Relaxed structures: Fm-3m NdSe(100) on Im-3m W(100)

5 cells of NdSe(100) on 9 of W(100), with [031] along [001]; the film is strained by +0.6% and +0.6% in the plane and +0.1% along its normal. The learned potential PET-MAD placed the film on the substrate, for up to three pairs of terminations. DFT then relaxed up to 6 Å on each side of the interface, with the rest of the substrate held and the rest of the film rigid, and the same atoms of each slab alone.

The interface (20 Nd, 20 Se and 72 W atoms), relaxed in r2SCAN+rVV10:
112
Lattice="9.4765 0 0 0 9.4765 0 0 0 35.84" pbc="T T F"
W 1.586 1.579 6.617
W 4.745 1.579 6.617
W 7.904 1.579 6.617
W 1.586 4.738 6.617
W 4.745 4.738 6.617
W 7.904 4.738 6.617
W 1.586 7.897 6.617
W 4.745 7.897 6.617
W 7.904 7.897 6.617
W 0.002 0.001 8.012
W 3.161 0.001 8.012
W 6.32 0.001 8.012
W 0.002 3.159 8.012
W 3.161 3.159 8.012
W 6.32 3.159 8.012
W 0.002 6.318 8.012
W 3.161 6.318 8.012
W 6.32 6.318 8.012
W 1.58 1.579 9.662
W 4.739 1.579 9.662
W 7.898 1.579 9.662
W 1.58 4.738 9.662
W 4.739 4.738 9.662
W 7.898 4.738 9.662
W 1.58 7.897 9.662
W 4.739 7.897 9.662
W 7.898 7.897 9.662
W 0 0 11.206
W 3.159 0 11.206
W 6.318 0 11.206
W 0 3.159 11.206
W 3.159 3.159 11.206
W 6.318 3.159 11.206
W 0 6.318 11.206
W 3.159 6.318 11.206
W 6.318 6.318 11.206
W 1.581 1.577 12.81
W 4.738 1.575 12.798
W 7.901 1.577 12.799
W 1.577 4.741 12.809
W 4.733 4.741 12.798
W 7.9 4.743 12.799
W 1.579 7.9 12.812
W 4.736 7.896 12.805
W 7.9 7.901 12.812
W 6.317 3.163 14.315
W 6.322 6.324 14.347
W 0.007 0.011 14.371
W 0.01 3.157 14.351
W 3.152 3.162 14.354
W 3.153 6.308 14.355
W 9.465 6.324 14.358
W 3.169 9.473 14.365
W 6.318 9.467 14.358
W 4.718 1.572 15.943
W 7.9 1.564 15.932
W 4.718 4.753 15.947
W 7.909 4.757 15.943
W 1.581 7.93 15.944
W 1.615 1.584 16.032
W 1.546 4.715 16.001
W 4.763 7.856 15.992
W 7.889 7.926 16.033
W 6.335 3.148 17.25
W 9.388 3.054 17.44
W 2.993 6.325 17.412
W 0.023 6.418 17.433
W 0.077 0.082 17.514
W 6.209 0.091 17.461
W 3.242 3.257 17.485
W 6.385 6.218 17.464
W 3.27 9.327 17.469
Se 1.477 7.697 19.366
Se 5.119 0.128 19.85
Se 8.938 1.856 19.77
Nd 7.963 8.359 19.792
Nd 2.235 1.227 19.865
Nd 6.155 2.847 19.947
Nd 0.667 4.764 19.861
Se 7.117 5.617 19.945
Nd 4.425 6.816 19.915
Se 3.442 3.91 20.001
Nd 1.432 7.605 22.736
Nd 5.222 0.011 22.831
Nd 9.034 1.93 22.818
Nd 7.105 5.728 22.836
Se 8.08 8.572 22.835
Se 2.39 0.959 22.863
Se 6.17 2.863 22.872
Nd 3.309 3.819 22.867
Se 0.461 4.779 22.874
Se 4.259 6.649 22.895
Se 5.212 0.018 25.794
Nd 2.371 0.964 25.835
Se 9.003 1.913 25.794
Nd 6.162 2.86 25.835
Se 3.317 3.809 25.794
Nd 0.476 4.755 25.835
Se 7.108 5.704 25.794
Nd 4.266 6.65 25.835
Se 1.422 7.599 25.794
Nd 8.057 8.546 25.835
Nd 5.213 0.019 28.703
Nd 9.004 1.915 28.703
Nd 3.318 3.81 28.703
Nd 7.108 5.705 28.703
Nd 1.422 7.601 28.703
Se 2.371 0.968 29.015
Se 6.161 2.864 29.015
Se 0.475 4.759 29.015
Se 4.266 6.654 29.015
Se 8.057 8.549 29.015

The strained slab of Fm-3m NdSe(100) alone (20 Nd and 20 Se atoms), relaxed in r2SCAN+rVV10:
40
Lattice="9.4765 0 0 0 9.4765 0 0 0 23.04" pbc="T T F"
Se 5.231 0.102 6.911
Se 9.021 1.997 6.912
Se 3.335 3.893 6.911
Se 7.126 5.788 6.911
Se 1.44 7.683 6.911
Nd 2.388 1.05 7.268
Nd 6.178 2.945 7.268
Nd 0.493 4.84 7.268
Nd 4.284 6.736 7.268
Nd 8.074 8.631 7.268
Nd 5.231 0.101 9.969
Nd 9.021 1.996 9.97
Nd 3.336 3.891 9.97
Nd 7.126 5.786 9.969
Nd 1.44 7.682 9.97
Se 2.388 1.048 10.12
Se 6.179 2.943 10.12
Se 0.493 4.839 10.12
Se 4.283 6.734 10.12
Se 8.074 8.629 10.12
Se 5.23 0.099 13.014
Se 9.021 1.995 13.014
Se 3.335 3.89 13.014
Se 7.126 5.785 13.014
Se 1.44 7.68 13.014
Nd 2.389 1.045 13.055
Nd 6.179 2.941 13.055
Nd 0.494 4.836 13.055
Nd 4.284 6.731 13.055
Nd 8.075 8.627 13.055
Nd 5.231 0.101 15.923
Nd 9.021 1.996 15.923
Nd 3.336 3.891 15.923
Nd 7.126 5.787 15.923
Nd 1.44 7.682 15.923
Se 2.389 1.049 16.235
Se 6.179 2.945 16.235
Se 0.493 4.84 16.235
Se 4.284 6.735 16.235
Se 8.075 8.631 16.235
